Relaxed structures from a DFT study of interstitial H in a stack of amorphous HfO2 between TiN(001) electrodes

They can include metastable forms and reference structures, such as a clean host or a free molecule. Learned potentials proposed many of the starting structures, and made any amorphous part.

A periodic cell (HHf53N65O106Ti65), relaxed in r2SCAN:
290
Lattice="10.79 0 0 0 10.79 0 -0.3902 -0.1193 27.2244" pbc="T T T"
Ti 2.404 0.706 0.039
N 4.482 1.152 0.048
Ti 1.623 4.926 0.043
Ti 5.704 5.713 0.024
N 7.777 6.143 0.048
N 1.151 6.934 0.026
Ti 3.247 7.339 0.046
N 0.323 0.305 0.055
Ti 6.54 1.667 0.065
N 8.631 1.983 0.062
Ti 10.698 2.308 0.078
Ti 8.17 4.055 0.06
Ti 9.849 6.542 0.081
Ti 7.32 8.134 0.061
Ti 0.757 9.024 0.093
Ti 4.871 9.878 0.073
Ti 9.073 10.77 0.106
N 2.401 0.732 2.136
Ti 4.479 1.15 2.125
N 6.546 1.572 2.136
Ti 8.623 1.976 2.147
N 10.707 2.385 2.131
Ti 2.01 2.8 2.08
N 4.065 3.229 2.078
Ti 6.128 3.635 2.09
N 8.207 4.055 2.127
Ti 10.298 4.468 2.084
N 1.578 4.877 2.1
Ti 3.63 5.301 2.076
N 5.714 5.713 2.089
Ti 7.787 6.135 2.139
N 9.866 6.538 2.139
Ti 1.153 6.938 2.136
N 3.23 7.367 2.109
Ti 5.315 7.787 2.128
N 7.372 8.205 2.119
Ti 9.444 8.607 2.076
N 0.74 9.023 2.147
Ti 2.817 9.445 2.054
N 4.881 9.864 2.137
Ti 6.945 10.295 2.067
N 9.035 10.697 2.144
Ti 0.322 0.323 2.151
N 0.275 0.239 4.21
Ti 10.719 2.383 4.242
N 2.038 2.884 4.152
Ti 4.066 3.234 4.206
N 6.134 3.638 4.213
Ti 8.206 4.043 4.23
N 10.29 4.46 4.227
Ti 1.586 4.891 4.202
N 3.649 5.301 4.218
Ti 5.708 5.714 4.216
N 7.796 6.127 4.237
N 1.155 6.954 4.227
Ti 3.227 7.383 4.224
N 5.306 7.788 4.217
Ti 7.383 8.215 4.237
N 9.447 8.611 4.242
Ti 0.737 9.023 4.238
N 2.811 9.456 4.242
Ti 4.888 9.862 4.246
N 6.957 10.276 4.237
Ti 2.387 0.728 4.277
N 4.463 1.151 4.252
Ti 6.546 1.55 4.255
N 8.632 1.972 4.252
Ti 9.87 6.543 4.254
Ti 9.024 10.68 4.265
H 1.142 1.583 5.316
Ti 1.94 2.773 6.329
N 4.042 3.22 6.331
Ti 6.135 3.628 6.322
N 8.206 4.047 6.339
Ti 10.294 4.472 6.348
N 5.72 5.709 6.303
Ti 7.8 6.117 6.347
Ti 1.135 6.959 6.313
N 3.233 7.366 6.314
Ti 5.331 7.793 6.304
N 7.396 8.202 6.342
Ti 0.332 0.355 6.356
N 2.469 0.692 6.443
Ti 4.482 1.171 6.396
N 6.548 1.553 6.352
Ti 8.596 1.983 6.363
N 1.568 4.872 6.365
Ti 3.648 5.275 6.376
N 9.874 6.536 6.356
Ti 9.478 8.606 6.392
N 0.736 9.047 6.353
Ti 2.812 9.444 6.422
N 4.895 9.862 6.356
Ti 6.965 10.264 6.394
N 9.046 10.69 6.391
N 10.602 2.44 6.472
Ti 3.241 7.339 8.295
Ti 2.329 0.795 8.441
Ti 6.562 1.536 8.411
N 1.957 2.825 8.449
Ti 4.061 3.29 8.399
N 6.123 3.627 8.381
Ti 8.185 3.982 8.398
N 10.284 4.474 8.446
Ti 5.713 5.738 8.361
Ti 9.961 6.509 8.429
N 1.17 6.972 8.422
N 5.317 7.789 8.408
Ti 7.391 8.223 8.399
Ti 0.727 8.996 8.403
Ti 4.947 9.798 8.402
N 8.576 1.961 8.54
Ti -0.122 2.466 8.545
Ti 1.529 4.885 8.497
N 3.642 5.328 8.53
N 7.809 6.106 8.481
N 2.837 9.417 8.548
Ti 9.026 10.7 8.471
N 0.324 0.338 8.563
N 4.45 1.175 8.558
N 9.497 8.606 8.564
N 6.967 10.239 8.58
O 5.736 5.751 10.419
O 10.391 2.291 10.522
O 8.186 4.04 10.454
O 7.639 8.133 10.482
O 0.757 9.226 10.525
O 2.443 0.577 10.63
O 6.535 1.293 10.585
O 4.07 3.341 10.594
O 1.677 5.179 10.58
Hf 7.694 5.971 10.624
O 9.836 6.48 10.594
O 4.798 10.045 10.646
Hf 4.448 1.415 10.713
Hf 3.772 5.337 10.722
Hf 2.841 9.252 10.666
O 9.007 10.639 10.699
O 3.425 7.382 11.129
Hf 0.303 0.574 11.212
Hf 8.321 2.211 11.239
Hf 9.723 8.488 11.16
Hf 6.78 9.871 11.26
Hf 0.545 5.575 12.172
O 5.711 8.46 12.534
O 8.336 8.998 12.641
O 7.228 3.028 12.746
O 7.646 6.115 12.683
O 1.283 1.367 12.799
O 4.167 1.635 12.78
O 9.585 1.552 12.812
O 4.221 5.407 12.809
O 10.503 7.403 12.77
O 2.634 9.269 12.828
O -0.108 9.915 12.8
O 6.97 0.251 12.95
O 10.006 4.315 12.971
O 1.883 3.994 13.064
Hf 3.976 7.484 13.27
O 1.874 6.597 13.527
Hf 2.788 0.431 13.746
Hf 3.792 3.595 13.7
Hf 7.189 7.77 13.81
Hf 8.96 10.648 13.806
Hf 7.783 4.471 13.867
Hf 0.388 2.851 13.963
Hf 0.83 8.459 14.128
O 5.47 7.168 14.683
O 4.427 10.283 14.726
Hf 6.097 0.723 14.775
O 2.448 2.189 14.841
O 7.374 9.396 15.016
O 5.006 2.349 15.142
O 6.25 4.697 15.085
O 8.044 1.173 15.167
O 2.939 7.89 15.175
O 1.746 10.146 15.174
O 9.932 9.57 15.312
O 8.954 3.862 15.379
O 0.581 4.62 15.439
O 8.172 6.54 15.363
O -0.09 1.536 15.496
O 3.441 4.521 15.486
Hf 2.043 5.978 15.609
O 0.289 7.157 15.787
Hf 9.746 5.508 16.408
Hf 6.206 6.199 16.389
Hf 3.761 9.404 16.451
Hf 3.54 2.607 16.61
Hf 0.407 10.621 16.65
O 6.201 -0.04 16.735
Hf 9.032 2.284 16.652
Hf 8.018 9.615 16.936
O 3.291 0.66 17.076
O 4.794 7.755 17.121
O 9.334 0.411 17.411
O 7.358 2.41 17.672
O 10.195 3.629 17.705
O 7.681 5.26 17.699
O 2.101 6.368 17.68
O 1.979 9.288 17.711
O 5.019 5.192 17.806
O 7.261 7.867 17.845
O 4.937 2.512 18.042
O 2.369 3.596 17.989
O 10.131 9.095 17.986
O 1.022 1.091 18.123
O 10.058 6.405 18.273
Hf 0.799 7.742 18.533
O 4.49 9.873 18.485
Hf 5.954 0.821 18.674
Hf 6.398 3.849 18.687
O 7.567 10.405 18.851
Hf 3.291 5.226 18.95
Hf 2.678 0.103 19.057
Hf 0.685 2.879 19.123
Hf 5.389 8.092 19.055
Hf 8.318 6.514 19.407
Hf 9.522 10.381 19.595
O 9.743 1.597 19.792
O 3.8 7.044 19.933
O 6.829 2.117 20.077
O 6.385 6.626 20.089
O 0.708 10.035 20.103
O 4.438 1.003 20.194
O 4.698 4.217 20.228
O 7.629 4.54 20.233
O 8.65 8.477 20.191
O 1.958 1.633 20.42
O 2.069 4.362 20.405
O 1.153 7.086 20.396
O 10.347 3.819 20.554
O 5.957 9.338 20.61
O 3.057 9.642 20.76
Hf 8.538 2.804 20.869
O 9.37 6.25 21.196
Hf 3.437 2.846 21.488
Hf 0.448 5.356 21.509
Hf 5.749 5.37 21.681
Hf 1.506 -0.02 21.835
Hf 2.788 7.639 21.769
Hf 7.657 9.064 21.844
Hf 4.719 10.44 21.811
O 9.065 10.619 21.787
O 3.295 0.959 22.555
O 6.656 7.238 22.643
O 4.977 3.503 22.696
O 4.168 6.17 22.661
O 8.416 2.367 22.777
O 1.718 6.237 22.832
O 4.274 8.667 22.779
O 2.218 3.547 22.947
O 1.711 9.114 22.92
O 0.54 1.211 23.046
O 7.093 4.778 23.008
O 6.441 10.381 22.954
O 10.077 4.801 23.115
Hf 8.549 6.198 23.065
O 8.995 8.205 23.104
Hf 9.436 0.991 23.592
Hf 2.959 5.234 24.306
Hf 5.174 7.556 24.302
Hf 5.939 3.594 24.601
Hf 1.726 2.386 24.666
O 5.129 5.556 24.984
O 3.088 7.258 24.985
Hf 2.326 9.276 24.968
O 8.566 10.518 24.954
O 6.116 1.615 25.068
O 10.353 2.301 25.056
O 3.615 3.306 25.09
Hf 9.846 4.316 25.106
O 1.196 4.562 25.147
O 9.255 6.388 25.053
O 6.943 8.28 25.115
Hf 9.209 8.473 25.119
O 4.546 9.543 25.125
Hf 6.397 10.448 25.066
O 2.129 0.503 25.159
O 7.862 3.891 25.239
O 0.341 8.931 25.211
N 1.611 2.638 27.06
N 5.733 3.558 27.059
N 2.434 9.297 27.133
Ti 3.683 3.091 27.2
N 9.906 4.333 27.208
N 3.246 5.184 27.164
N 4.923 7.656 27.194
N 9.039 8.518 27.219
N 6.567 10.21 27.178

A periodic cell (HHf53N65O106Ti65), relaxed in r2SCAN:
290
Lattice="10.79 0 0 0 10.79 0 -0.3902 -0.1193 27.2244" pbc="T T T"
Ti 2.404 0.704 0.038
N 4.484 1.149 0.045
Ti 1.623 4.913 0.046
Ti 5.698 5.715 0.023
N 7.775 6.145 0.045
N 1.151 6.93 0.029
Ti 3.241 7.33 0.049
N 0.326 0.305 0.059
Ti 6.544 1.664 0.065
N 8.632 1.983 0.062
Ti 10.694 2.306 0.08
Ti 8.162 4.057 0.054
Ti 9.855 6.547 0.075
Ti 7.322 8.133 0.061
Ti 0.755 9.03 0.098
Ti 4.873 9.87 0.073
Ti 9.077 10.77 0.112
N 2.407 0.722 2.123
Ti 4.481 1.141 2.118
N 6.547 1.572 2.134
Ti 8.626 1.984 2.15
N 10.706 2.388 2.134
Ti 2.01 2.785 2.082
N 4.063 3.221 2.079
Ti 6.124 3.629 2.087
N 8.198 4.057 2.119
Ti 10.29 4.478 2.076
N 1.574 4.868 2.113
Ti 3.626 5.295 2.083
N 5.71 5.709 2.09
Ti 7.784 6.134 2.133
N 9.861 6.545 2.134
Ti 1.151 6.939 2.141
N 3.231 7.361 2.111
Ti 5.315 7.787 2.129
N 7.37 8.208 2.12
Ti 9.441 8.608 2.079
Ti 2.823 9.441 2.052
N 4.887 9.861 2.136
Ti 6.947 10.3 2.07
N 9.04 10.703 2.15
Ti 0.329 0.323 2.159
N 0.741 9.027 2.154
N 4.477 1.14 4.244
Ti 10.71 2.406 4.244
N 2.064 2.753 4.155
Ti 4.068 3.221 4.205
N 6.129 3.636 4.214
Ti 8.194 4.056 4.22
N 10.204 4.52 4.158
Ti 1.572 4.86 4.22
N 3.634 5.287 4.226
Ti 5.703 5.713 4.219
N 7.788 6.135 4.232
Ti 9.865 6.554 4.246
N 1.153 6.948 4.232
Ti 3.221 7.383 4.226
N 5.306 7.785 4.217
Ti 7.386 8.219 4.238
N 9.454 8.623 4.246
Ti 0.74 9.04 4.249
N 2.818 9.443 4.238
Ti 4.889 9.852 4.241
N 6.963 10.278 4.238
N 0.327 0.324 4.271
Ti 2.409 0.709 4.259
Ti 6.548 1.546 4.252
N 8.629 1.977 4.255
Ti 9.041 10.685 4.277
H 0.73 3.626 5.299
Ti 1.933 2.822 6.332
N 4.042 3.216 6.331
Ti 6.13 3.623 6.325
N 8.218 4.041 6.335
Ti 10.328 4.439 6.32
N 5.726 5.71 6.305
Ti 7.796 6.11 6.348
Ti 1.143 6.971 6.32
N 3.237 7.377 6.32
Ti 5.329 7.797 6.303
N 7.396 8.198 6.343
Ti 0.311 0.317 6.388
N 2.384 0.758 6.367
Ti 4.464 1.176 6.394
N 6.544 1.55 6.352
Ti 8.601 1.969 6.364
Ti 3.668 5.275 6.382
N 9.878 6.525 6.356
Ti 9.474 8.615 6.391
N 0.739 9.038 6.355
Ti 2.806 9.462 6.42
N 4.889 9.869 6.353
Ti 6.964 10.263 6.393
N 9.032 10.683 6.398
N 10.631 2.31 6.476
N 1.623 4.957 6.451
Ti 3.247 7.355 8.296
Ti 2.334 0.785 8.427
Ti 6.551 1.535 8.41
N 1.962 2.824 8.448
Ti 4.05 3.293 8.402
N 6.128 3.626 8.376
Ti 8.204 3.975 8.392
N 10.286 4.463 8.427
Ti 5.727 5.737 8.362
Ti 9.962 6.503 8.426
N 1.17 6.981 8.428
N 5.318 7.792 8.408
Ti 7.386 8.221 8.4
Ti 0.724 9.002 8.409
Ti 4.943 9.801 8.399
N 4.445 1.176 8.55
N 8.575 1.952 8.534
Ti -0.114 2.444 8.543
Ti 1.526 4.89 8.514
N 3.648 5.339 8.539
N 7.815 6.101 8.479
N 2.833 9.427 8.542
Ti 9.02 10.693 8.478
N 0.319 0.327 8.584
N 9.495 8.597 8.561
N 6.961 10.237 8.582
O 8.192 4.035 10.446
O 5.742 5.749 10.42
O 10.387 2.288 10.521
O 7.64 8.13 10.482
O 0.758 9.216 10.529
O 2.439 0.577 10.629
O 6.531 1.293 10.583
O 4.069 3.344 10.595
O 1.683 5.186 10.585
Hf 7.7 5.966 10.623
O 9.841 6.476 10.594
O 4.797 10.046 10.642
Hf 4.44 1.415 10.707
Hf 3.78 5.341 10.726
Hf 2.842 9.253 10.664
O 9.002 10.635 10.7
O 3.432 7.385 11.137
Hf 0.304 0.57 11.205
Hf 8.317 2.208 11.24
Hf 9.722 8.484 11.165
Hf 6.779 9.871 11.258
Hf 0.545 5.576 12.177
O 5.712 8.463 12.535
O 8.335 8.999 12.641
O 7.226 3.033 12.742
O 7.646 6.115 12.681
O 1.281 1.365 12.796
O 4.165 1.635 12.777
O 9.582 1.554 12.812
O 4.223 5.409 12.813
O 10.497 7.401 12.776
O 2.633 9.27 12.827
O -0.109 9.914 12.797
O 6.971 0.254 12.948
O 10.006 4.315 12.97
O 1.882 3.995 13.064
Hf 3.977 7.488 13.271
O 1.873 6.598 13.528
Hf 2.787 0.431 13.743
Hf 3.791 3.594 13.698
Hf 7.19 7.769 13.81
Hf 8.959 10.649 13.805
Hf 7.782 4.473 13.868
Hf 0.386 2.848 13.96
Hf 0.829 8.46 14.129
O 5.471 7.17 14.684
O 4.426 10.283 14.724
Hf 6.096 0.722 14.774
O 2.446 2.188 14.839
O 7.374 9.396 15.015
O 5.005 2.348 15.14
O 6.25 4.697 15.086
O 8.042 1.172 15.167
O 2.938 7.891 15.176
O 1.746 10.146 15.173
O 9.933 9.569 15.309
O 8.954 3.861 15.378
O 0.58 4.622 15.436
O 8.173 6.538 15.362
O -0.091 1.535 15.494
O 3.44 4.519 15.486
Hf 2.043 5.978 15.607
O 0.29 7.158 15.792
Hf 9.746 5.506 16.407
Hf 6.206 6.199 16.389
Hf 3.761 9.405 16.45
Hf 3.538 2.606 16.608
Hf 0.406 10.621 16.649
O 6.198 -0.041 16.734
Hf 9.031 2.283 16.651
Hf 8.015 9.615 16.936
O 3.289 0.659 17.076
O 4.793 7.755 17.121
O 9.334 0.41 17.41
O 7.357 2.409 17.671
O 10.195 3.629 17.703
O 7.68 5.26 17.698
O 2.103 6.366 17.678
O 1.978 9.288 17.711
O 5.018 5.192 17.806
O 7.26 7.867 17.845
O 4.936 2.512 18.041
O 2.369 3.594 17.989
O 10.131 9.095 17.986
O 1.021 1.09 18.123
O 10.057 6.403 18.273
Hf 0.799 7.739 18.526
O 4.488 9.873 18.487
Hf 5.952 0.82 18.674
Hf 6.398 3.848 18.686
Hf 3.291 5.225 18.949
O 7.566 10.406 18.851
Hf 2.676 0.102 19.057
Hf 0.683 2.879 19.122
Hf 5.387 8.093 19.054
Hf 8.316 6.515 19.406
Hf 9.522 10.38 19.594
O 9.741 1.597 19.791
O 3.8 7.044 19.933
O 6.828 2.117 20.076
O 6.384 6.627 20.089
O 0.707 10.039 20.105
O 4.436 1.004 20.194
O 4.697 4.216 20.227
O 7.626 4.541 20.233
O 8.649 8.478 20.19
O 1.956 1.634 20.421
O 2.068 4.362 20.404
O 1.153 7.087 20.392
O 10.344 3.82 20.552
O 5.955 9.339 20.611
O 3.056 9.642 20.761
Hf 8.536 2.804 20.868
O 9.368 6.252 21.195
Hf 3.436 2.845 21.485
Hf 0.446 5.358 21.505
Hf 5.749 5.37 21.678
Hf 1.506 -0.019 21.837
Hf 2.788 7.639 21.767
Hf 7.656 9.065 21.843
Hf 4.717 10.441 21.811
O 9.063 10.62 21.787
O 3.294 0.959 22.556
O 6.655 7.239 22.643
O 4.978 3.502 22.694
O 4.168 6.169 22.66
O 8.415 2.369 22.777
O 1.717 6.236 22.828
O 4.271 8.667 22.78
O 2.219 3.546 22.946
O 1.708 9.113 22.92
O 0.538 1.212 23.045
O 7.092 4.779 23.007
O 6.439 10.38 22.955
O 10.078 4.803 23.113
Hf 8.549 6.199 23.064
O 8.995 8.206 23.103
Hf 9.434 0.991 23.592
Hf 2.957 5.232 24.303
Hf 5.174 7.554 24.301
Hf 5.937 3.593 24.596
Hf 1.726 2.383 24.664
O 5.127 5.553 24.983
O 3.086 7.254 24.984
Hf 2.327 9.272 24.967
O 8.566 10.519 24.955
O 6.118 1.615 25.068
O 10.352 2.3 25.058
O 3.615 3.305 25.09
Hf 9.845 4.315 25.102
O 1.197 4.559 25.147
O 9.256 6.389 25.052
O 6.943 8.28 25.115
Hf 9.209 8.473 25.119
O 4.546 9.54 25.125
Hf 6.397 10.447 25.067
O 2.129 0.501 25.157
O 7.861 3.891 25.236
O 0.341 8.931 25.215
N 1.61 2.634 27.061
N 5.731 3.557 27.061
N 2.433 9.293 27.131
Ti 3.685 3.092 27.2
N 9.903 4.334 27.203
N 3.244 5.18 27.168
N 4.92 7.654 27.194
N 9.041 8.521 27.22
N 6.57 10.208 27.179

A periodic cell (HHf53N65O106Ti65), relaxed in r2SCAN:
290
Lattice="10.79 0 0 0 10.79 0 -0.3902 -0.1193 27.2244" pbc="T T T"
Ti 2.408 0.707 0.036
N 4.484 1.152 0.048
Ti 5.702 5.715 0.024
N 7.777 6.142 0.048
N 1.149 6.93 0.026
Ti 3.242 7.332 0.041
N 0.329 0.303 0.061
Ti 6.543 1.667 0.059
N 8.632 1.981 0.063
Ti 10.701 2.299 0.087
Ti 8.167 4.059 0.059
Ti 1.622 4.911 0.05
Ti 9.852 6.548 0.081
Ti 7.319 8.134 0.063
Ti 0.752 9.031 0.094
Ti 4.873 9.869 0.068
Ti 9.074 10.764 0.109
Ti 2.816 9.436 2.045
N 2.405 0.726 2.14
Ti 4.479 1.143 2.12
N 6.552 1.573 2.127
Ti 8.633 1.98 2.146
N 10.708 2.385 2.126
Ti 2.004 2.79 2.094
N 4.06 3.228 2.079
Ti 6.127 3.631 2.085
N 8.204 4.056 2.124
Ti 10.295 4.468 2.087
N 1.577 4.868 2.108
Ti 3.626 5.3 2.077
N 5.71 5.711 2.09
Ti 7.784 6.134 2.139
N 9.864 6.537 2.138
Ti 1.152 6.933 2.135
N 3.229 7.359 2.104
Ti 5.313 7.789 2.129
N 7.371 8.206 2.121
Ti 9.443 8.605 2.078
N 0.735 9.023 2.147
N 4.882 9.863 2.145
Ti 6.945 10.3 2.067
Ti 0.329 0.322 2.161
N 9.042 10.699 2.151
N 4.522 1.228 4.186
Ti 6.561 1.554 4.249
N 8.627 1.974 4.248
Ti 10.696 2.383 4.224
N 1.988 2.798 4.228
Ti 4.058 3.24 4.204
N 6.136 3.642 4.209
Ti 8.209 4.049 4.224
N 10.287 4.464 4.224
Ti 1.581 4.875 4.203
N 3.641 5.292 4.221
Ti 5.705 5.708 4.214
N 7.795 6.126 4.236
N 1.148 6.949 4.225
Ti 3.222 7.367 4.217
N 5.304 7.793 4.221
Ti 7.39 8.218 4.241
N 9.452 8.616 4.244
Ti 0.732 9.038 4.24
N 2.769 9.374 4.176
N 6.955 10.277 4.24
N 0.333 0.316 4.273
Ti 2.428 0.708 4.301
Ti 9.87 6.544 4.25
Ti 4.869 9.868 4.271
Ti 9.035 10.684 4.272
H 3.643 10.697 5.348
N 6.539 1.552 6.349
N 4.05 3.21 6.332
Ti 6.129 3.627 6.322
N 8.208 4.041 6.332
Ti 10.292 4.47 6.339
N 5.724 5.704 6.303
Ti 7.806 6.108 6.347
Ti 1.137 6.952 6.312
N 3.229 7.379 6.317
Ti 5.338 7.778 6.309
N 7.402 8.193 6.347
Ti 0.288 0.333 6.384
N 2.296 0.807 6.448
Ti 4.441 1.149 6.369
Ti 8.618 1.987 6.355
N 10.683 2.398 6.386
Ti 1.951 2.824 6.356
N 1.565 4.885 6.366
Ti 3.652 5.275 6.384
N 9.876 6.534 6.354
Ti 9.477 8.602 6.392
N 0.746 9.039 6.354
Ti 2.815 9.485 6.399
N 4.98 9.809 6.425
Ti 6.998 10.264 6.397
N 9.039 10.688 6.391
Ti 3.24 7.333 8.291
Ti 2.311 0.816 8.445
Ti 6.565 1.54 8.4
Ti 4.055 3.308 8.403
N 6.127 3.622 8.379
Ti 8.195 3.978 8.391
N 10.285 4.466 8.438
Ti 5.718 5.726 8.364
Ti 9.964 6.504 8.427
N 1.171 6.977 8.424
N 5.322 7.783 8.416
Ti 7.41 8.216 8.406
Ti 0.716 9 8.402
Ti 4.96 9.777 8.41
N 4.44 1.176 8.548
N 8.58 1.957 8.527
Ti 10.656 2.456 8.536
N 1.95 2.835 8.47
Ti 1.527 4.888 8.506
N 3.641 5.332 8.531
N 7.814 6.101 8.482
N 2.838 9.422 8.546
Ti 9.026 10.7 8.48
N 0.317 0.342 8.583
N 9.499 8.603 8.566
N 6.964 10.232 8.589
O 8.185 4.034 10.45
O 5.74 5.747 10.421
O 10.38 2.294 10.521
O 7.644 8.129 10.487
O 0.757 9.221 10.527
O 2.443 0.577 10.635
O 6.532 1.295 10.582
O 4.076 3.346 10.592
O 1.679 5.183 10.584
Hf 7.699 5.965 10.626
O 9.841 6.478 10.598
O 4.795 10.048 10.647
Hf 4.447 1.418 10.709
Hf 3.774 5.343 10.725
Hf 2.837 9.255 10.668
O 9.002 10.639 10.7
O 3.427 7.387 11.13
Hf 0.299 0.579 11.207
Hf 8.314 2.211 11.248
Hf 9.724 8.485 11.168
Hf 6.781 9.871 11.26
Hf 0.545 5.576 12.176
O 5.712 8.463 12.534
O 8.335 9.001 12.643
O 7.646 6.116 12.684
O 1.28 1.369 12.797
O 4.165 1.638 12.776
O 9.583 1.554 12.814
O 7.224 3.033 12.751
O 4.22 5.411 12.81
O 10.498 7.402 12.778
O 2.634 9.271 12.827
O -0.109 9.916 12.798
O 6.972 0.256 12.948
O 10.005 4.316 12.972
O 1.882 3.997 13.066
Hf 3.976 7.488 13.271
O 1.874 6.6 13.528
Hf 2.787 0.434 13.742
Hf 3.791 3.596 13.7
Hf 7.19 7.771 13.812
Hf 8.96 10.649 13.808
Hf 7.782 4.476 13.873
Hf 0.387 2.852 13.964
Hf 0.83 8.461 14.131
O 5.47 7.171 14.684
O 4.426 10.286 14.723
Hf 6.097 0.724 14.775
O 2.447 2.19 14.839
O 7.374 9.398 15.016
O 5.005 2.35 15.14
O 6.249 4.7 15.089
O 8.043 1.173 15.17
O 2.939 7.893 15.175
O 1.745 10.149 15.172
O 9.931 9.571 15.313
O 8.955 3.862 15.381
O 0.58 4.623 15.438
O 8.173 6.54 15.363
O -0.09 1.536 15.496
O 3.441 4.521 15.486
Hf 2.044 5.979 15.609
O 0.291 7.16 15.793
Hf 9.746 5.508 16.41
Hf 6.206 6.202 16.392
Hf 3.763 9.408 16.451
Hf 3.539 2.608 16.61
O 6.197 -0.04 16.734
Hf 9.032 2.284 16.654
Hf 0.407 10.623 16.651
Hf 8.018 9.616 16.936
O 3.29 0.661 17.075
O 4.793 7.757 17.122
O 9.335 0.411 17.412
O 7.358 2.411 17.673
O 10.196 3.631 17.705
O 7.681 5.261 17.7
O 2.103 6.368 17.679
O 1.979 9.29 17.71
O 5.018 5.194 17.807
O 7.26 7.868 17.844
O 4.937 2.512 18.041
O 2.369 3.596 17.989
O 10.131 9.095 17.986
O 1.022 1.093 18.124
O 10.058 6.405 18.274
Hf 0.799 7.741 18.527
O 4.489 9.875 18.486
Hf 5.953 0.821 18.675
Hf 6.398 3.849 18.687
O 7.567 10.406 18.85
Hf 3.291 5.227 18.951
Hf 2.677 0.104 19.057
Hf 0.684 2.88 19.124
Hf 5.387 8.094 19.055
Hf 8.316 6.515 19.408
Hf 9.522 10.381 19.595
O 9.742 1.598 19.793
O 3.799 7.046 19.933
O 6.829 2.117 20.077
O 6.384 6.627 20.089
O 0.708 10.039 20.104
O 4.437 1.006 20.195
O 4.697 4.217 20.228
O 7.625 4.541 20.235
O 8.65 8.478 20.19
O 1.957 1.634 20.421
O 2.067 4.363 20.405
O 1.152 7.087 20.393
O 10.344 3.822 20.552
O 5.957 9.341 20.61
O 3.057 9.644 20.76
Hf 8.537 2.804 20.869
O 9.368 6.251 21.197
Hf 3.438 2.845 21.486
Hf 0.446 5.359 21.507
Hf 5.75 5.369 21.68
Hf 1.507 -0.02 21.836
Hf 2.787 7.639 21.768
Hf 7.656 9.065 21.844
Hf 4.718 10.441 21.812
O 9.065 10.619 21.788
O 3.295 0.959 22.556
O 6.656 7.237 22.642
O 4.977 3.503 22.695
O 4.168 6.169 22.66
O 8.418 2.367 22.778
O 1.717 6.236 22.83
O 4.274 8.666 22.776
O 2.219 3.545 22.946
O 1.71 9.113 22.919
O 0.54 1.211 23.047
O 7.092 4.778 23.01
O 6.441 10.38 22.954
O 10.077 4.803 23.115
Hf 8.548 6.198 23.066
O 8.995 8.205 23.104
Hf 9.436 0.99 23.593
Hf 2.958 5.233 24.304
Hf 5.174 7.555 24.299
Hf 5.938 3.593 24.602
Hf 1.726 2.385 24.662
O 5.127 5.555 24.983
O 3.087 7.255 24.983
Hf 2.327 9.274 24.97
O 8.567 10.518 24.956
O 6.118 1.614 25.065
O 10.354 2.3 25.058
O 3.614 3.305 25.091
Hf 9.846 4.314 25.105
O 1.196 4.557 25.148
O 9.255 6.387 25.054
O 6.942 8.279 25.116
Hf 9.209 8.472 25.118
O 4.545 9.541 25.122
Hf 6.398 10.445 25.067
O 2.13 0.503 25.16
O 7.863 3.891 25.239
O 0.339 8.933 25.21
N 1.61 2.635 27.066
N 5.733 3.558 27.057
N 2.433 9.294 27.129
Ti 3.679 3.093 27.201
N 9.904 4.332 27.206
N 3.244 5.179 27.166
N 4.92 7.657 27.195
N 9.038 8.518 27.219
N 6.568 10.208 27.18
